Relaxed structures: I-4 Ni3P(110) on F-43m TiPtSn(110)

2 cells of Ni3P(110) on 2 of TiPtSn(110), with [001] along [1-10]; the film is strained by +1.2% and −1.2% in the plane and +0.1% along its normal. The learned potential PET-MAD placed the film on the substrate, for up to three pairs of terminations. DFT then relaxed up to 6 Å on each side of the interface, with the rest of the substrate held and the rest of the film rigid, and the same atoms of each slab alone.

The interface (48 Ni, 16 P, 22 Pt, 22 Sn and 22 Ti atoms), relaxed in r2SCAN+rVV10:
130
Lattice="4.3688 0 0 0 12.357 0 0 0 48" pbc="T T F"
Sn 0.004 2.91 6.536
Sn 0.004 9.088 6.536
Pt 2.188 4.555 6.895
Ti 0.003 6.031 6.893
Pt 2.188 10.733 6.895
Ti 0.003 12.209 6.893
Pt 4.367 1.533 8.933
Ti 2.186 3.078 8.891
Pt 4.367 7.712 8.933
Ti 2.186 9.257 8.891
Sn 2.184 0.023 8.967
Sn 2.184 6.202 8.967
Sn 0 3.086 11.104
Pt 2.183 4.632 11.11
Ti 0.001 6.177 11.125
Sn 0 9.265 11.104
Pt 2.183 10.81 11.11
Ti 0.001 12.355 11.125
Sn 2.184 0 13.285
Pt 0 1.545 13.285
Ti 2.184 3.089 13.285
Sn 2.184 6.178 13.285
Pt 0 7.723 13.285
Ti 2.184 9.268 13.285
Ti 0 0 15.469
Sn 0 3.089 15.469
Pt 2.184 4.634 15.469
Ti 0 6.178 15.469
Sn 0 9.268 15.469
Pt 2.184 10.812 15.469
Sn 2.184 0 17.653
Pt 0 1.545 17.653
Ti 2.184 3.089 17.653
Sn 2.184 6.178 17.653
Pt 0 7.723 17.653
Ti 2.184 9.268 17.653
Ti 0 0 19.838
Sn 0 3.089 19.838
Pt 2.184 4.634 19.838
Ti 0 6.178 19.838
Sn 0 9.268 19.838
Pt 2.184 10.812 19.838
Sn 2.184 0 22.022
Pt 0 1.545 22.022
Ti 2.184 3.089 22.022
Sn 2.184 6.178 22.022
Pt 0 7.723 22.022
Ti 2.184 9.268 22.022
Ti 4.365 0.007 24.197
Sn 0.015 3.101 24.198
Pt 2.199 4.634 24.207
Ti 0.013 6.171 24.204
Sn 4.361 9.269 24.199
Pt 2.178 10.81 24.18
Sn 2.172 0.042 26.314
Pt 0.004 1.566 26.371
Ti 2.221 3.086 26.413
Sn 2.218 6.167 26.39
Pt 0.017 7.688 26.361
Ti 2.16 9.26 26.372
Pt 2.102 10.84 28.395
Pt 2.291 4.582 28.51
Sn 4.289 9.255 28.512
Ti 4.289 12.283 28.521
Ti 0.109 6.108 28.556
Sn 0.108 2.936 28.708
Ni 2.321 2.161 30.214
Ni 3.265 5.897 30.65
Ni 1.204 12.094 30.596
Ni 4.337 8.211 30.743
Ni 0.983 4.301 30.847
Ni 3.208 10.482 30.792
P 3.319 0.339 30.915
P 1.139 6.478 30.963
P 3.16 3.815 31.439
P 1.046 10.002 31.403
Ni 0.139 2.012 31.615
Ni 2.231 8.168 31.836
Ni 2.131 5.514 32.74
Ni 4.358 11.726 32.66
Ni 2.138 0.636 32.788
Ni 4.267 6.767 32.845
Ni 2.137 2.962 33.166
Ni 4.334 9.154 33.166
Ni 4.361 4.162 33.255
Ni 2.19 10.382 33.251
Ni 0.04 1.597 34.072
Ni 2.216 7.757 34.186
P 0.992 5.912 34.51
P 3.199 12.089 34.459
P 3.36 3.245 35.036
Ni 3.176 5.498 35.05
P 1.166 9.446 35.032
Ni 0.978 11.696 35.036
Ni 2.164 1.46 35.385
Ni 1.187 3.832 35.427
Ni 4.339 7.652 35.43
Ni 3.363 10.021 35.417
Ni 4.339 2.099 36.8
Ni 1.184 5.9 36.751
Ni 2.155 8.277 36.8
Ni 3.368 12.078 36.751
Ni 3.17 4.234 37.124
Ni 0.985 10.412 37.124
P 1.158 0.303 37.152
P 3.343 6.482 37.152
P 0.993 3.847 37.695
P 3.177 10.026 37.695
Ni 2.222 1.979 38.02
Ni 0.038 8.158 38.02
Ni 4.335 5.57 38.92
Ni 2.151 11.748 38.92
Ni 4.333 0.582 39.042
Ni 2.149 6.761 39.042
Ni 4.329 2.966 39.358
Ni 2.174 4.194 39.425
Ni 2.145 9.145 39.358
Ni 4.359 10.373 39.425
Ni 2.254 1.665 40.413
Ni 0.07 7.843 40.413
P 3.275 6.014 40.869
P 1.09 12.192 40.869
Ni 1.066 5.504 41.2
Ni 3.25 11.682 41.2
P 1.168 3.342 41.323
P 3.352 9.521 41.323
Ni 4.357 1.577 41.426
Ni 2.173 7.756 41.426
Ni 3.354 3.942 41.497
Ni 1.169 10.121 41.497

The strained slab of I-4 Ni3P(110) alone (48 Ni and 16 P atoms), relaxed in r2SCAN+rVV10:
64
Lattice="4.3688 0 0 0 12.357 0 0 0 24" pbc="T T F"
Ni 3.35 5.796 6.587
Ni 1.166 11.975 6.588
P 3.356 0.239 6.745
Ni 2.183 2.002 6.657
P 1.172 6.417 6.744
Ni 4.368 8.18 6.656
Ni 1.08 4.263 6.891
Ni 3.265 10.442 6.891
P 3.296 3.73 7.202
P 1.111 9.908 7.201
Ni 0.092 1.908 7.655
Ni 2.277 8.086 7.654
Ni 2.152 0.591 8.718
Ni 2.183 5.555 8.651
Ni 4.336 6.77 8.717
Ni 4.367 11.734 8.652
Ni 2.159 2.977 9.033
Ni 4.343 9.155 9.032
Ni 4.353 4.189 9.15
Ni 2.168 10.367 9.149
Ni 0.065 1.603 10.054
Ni 2.249 7.782 10.054
P 1.02 5.922 10.391
P 3.205 12.101 10.391
P 3.356 3.271 10.911
P 1.172 9.45 10.911
Ni 3.189 5.523 10.962
Ni 1.006 11.701 10.962
Ni 2.18 1.479 11.327
Ni 1.196 3.834 11.313
Ni 4.365 7.657 11.327
Ni 3.381 10.012 11.312
Ni 1.198 5.896 12.649
Ni 3.382 12.075 12.649
Ni 4.353 2.095 12.698
Ni 2.168 8.274 12.698
Ni 3.183 4.23 13.022
Ni 0.999 10.409 13.022
P 1.172 0.3 13.051
P 3.357 6.479 13.051
P 1.006 3.844 13.593
P 3.191 10.022 13.593
Ni 2.236 1.976 13.918
Ni 0.052 8.154 13.918
Ni 4.349 5.566 14.818
Ni 2.164 11.745 14.818
Ni 4.347 0.579 14.94
Ni 2.163 6.757 14.94
Ni 4.343 2.963 15.256
Ni 2.188 4.19 15.323
Ni 2.159 9.141 15.256
Ni 0.004 10.369 15.323
Ni 2.268 1.661 16.311
Ni 0.083 7.84 16.311
P 3.288 6.01 16.767
P 1.104 12.189 16.767
Ni 1.08 5.5 17.098
Ni 3.264 11.679 17.098
P 1.182 3.339 17.222
P 3.366 9.517 17.222
Ni 0.002 1.574 17.324
Ni 2.187 7.752 17.324
Ni 3.368 3.939 17.395
Ni 1.183 10.117 17.395
